Relaxed structures: Cmcm CaAg(010) on R-3c AlF3(0001)

2 cells of CaAg(010) on 2 of AlF3(0001), with [001] along [11-20]; the film is strained by +4.3% and +2.1% in the plane and −2.8% along its normal. The learned potential PET-MAD placed the film on the substrate, for up to three pairs of terminations. DFT then relaxed up to 6 Å on each side of the interface, with the rest of the substrate held and the rest of the film rigid, and the same atoms of each slab alone.

The interface (12 Ag, 18 Al, 12 Ca and 54 F atoms), relaxed in r2SCAN+rVV10:
96
Lattice="-2.3976 4.1527 0 -7.1927 -4.1527 0 0 0 50.4" pbc="T T F"
F -2.371 1.571 7.41
Al -2.343 1.439 9.035
F -6.399 -2.195 9.687
F -8.692 -1.428 9.836
F -3.754 -1.42 9.758
F -1.697 0.048 9.795
F -3.857 1.643 9.803
Al -2.476 -1.363 10.833
Al -7.207 -1.459 10.937
F -7.749 -2.789 11.944
F -5.763 -1.04 11.87
F -8.123 -0.228 11.867
F -3.304 -0.188 11.948
F -5.307 1.412 11.908
F -3.36 3.021 11.882
Al -4.786 0.036 12.94
Al -2.408 4.12 12.948
F -6.241 -3.057 13.976
F -4.329 -1.379 13.973
F -1.441 0.239 14.011
F -6.237 0.275 13.992
F -3.849 1.143 14.008
F -1.882 2.746 13.966
Al -4.795 -2.768 15.035
Al -2.398 1.384 15.035
F -5.752 -1.657 16.075
F -7.677 0 16.075
F -2.882 0 16.075
F -5.752 1.657 16.075
F -0.957 1.657 16.075
F -3.354 2.496 16.075
Al -7.193 -1.384 17.115
Al -2.398 -1.384 17.115
F -6.708 -2.768 18.155
F -8.634 -1.112 18.155
F -3.839 -1.112 18.155
F -6.236 -0.272 18.155
F -1.441 -0.272 18.155
F -4.311 1.384 18.155
Al -4.795 0 19.195
Al 0 0 19.195
F -5.28 -1.384 20.235
F -8.149 0.272 20.235
F -3.354 0.272 20.235
F -5.752 1.112 20.235
F -0.956 1.112 20.235
F -2.882 2.768 20.235
Al -4.795 -2.768 21.275
Al -2.398 1.384 21.275
F -3.822 -1.66 22.307
F -6.714 0.019 22.344
F -1.89 -0.025 22.285
F -3.843 1.607 22.308
F -1.459 2.517 22.312
F -6.217 -2.429 22.353
Al -4.765 2.73 23.331
Al -7.244 -1.335 23.397
F -3.324 -0.274 24.319
F -7.729 -2.728 24.378
F -8.197 -0.195 24.422
F -5.299 1.336 24.401
F -3.36 3.027 24.373
F -5.846 -1.07 24.551
Al -4.666 -0.068 25.386
Al -0.102 0.069 25.472
F -1.722 0.326 26.292
F -1.963 2.764 26.398
F -4.147 1.183 26.513
F -4.307 -1.256 26.583
F -6.528 -3.123 26.707
Al -2.595 1.498 27.516
F -3.615 2.904 28.139
Ca -3.359 -1.654 28.748
Ca -6.881 -3.782 28.904
Ag -6.265 -0.659 29.773
Ag -2.493 1.128 30.012
Ag -5.03 -2.764 31.261
Ag -3.769 3.242 31.451
Ca -7.947 -1.77 32.147
Ca -4.474 0.23 32.127
Ca -5.009 -2.838 34.513
Ca -1.413 -0.762 34.513
Ag -8.006 -1.8 35.276
Ag -4.409 0.276 35.276
Ag -6.808 -3.877 36.843
Ag -3.212 -1.8 36.843
Ca -6.209 -0.762 37.606
Ca -2.613 1.315 37.606
Ca -6.81 -3.88 39.976
Ca -3.214 -1.803 39.976
Ag -6.205 -0.763 40.72
Ag -2.608 1.313 40.72
Ag -5.009 -2.841 42.272
Ag -1.413 -0.765 42.272
Ca -8.006 -1.801 43.002
Ca -4.41 0.276 43.002

The strained slab of Cmcm CaAg(010) alone (12 Ag and 12 Ca atoms), relaxed in r2SCAN+rVV10:
24
Lattice="-2.3976 4.1527 0 -7.1927 -4.1527 0 0 0 28" pbc="T T F"
Ca -6.829 -3.878 7.057
Ca -3.233 -1.801 7.057
Ag -6.229 -0.765 7.788
Ag -2.632 1.312 7.788
Ag -5.03 -2.84 9.34
Ag -1.433 -0.764 9.34
Ca -8.028 -1.802 10.084
Ca -4.432 0.274 10.084
Ca -5.03 -2.837 12.454
Ca -1.434 -0.761 12.454
Ag -8.027 -1.799 13.217
Ag -4.43 0.277 13.217
Ag -6.829 -3.876 14.784
Ag -3.233 -1.799 14.784
Ca -6.23 -0.761 15.547
Ca -2.634 1.316 15.547
Ca -6.831 -3.878 17.917
Ca -3.235 -1.802 17.917
Ag -6.226 -0.762 18.661
Ag -2.629 1.314 18.661
Ag -5.03 -2.84 20.212
Ag -1.434 -0.764 20.212
Ca -8.027 -1.8 20.943
Ca -4.431 0.277 20.943
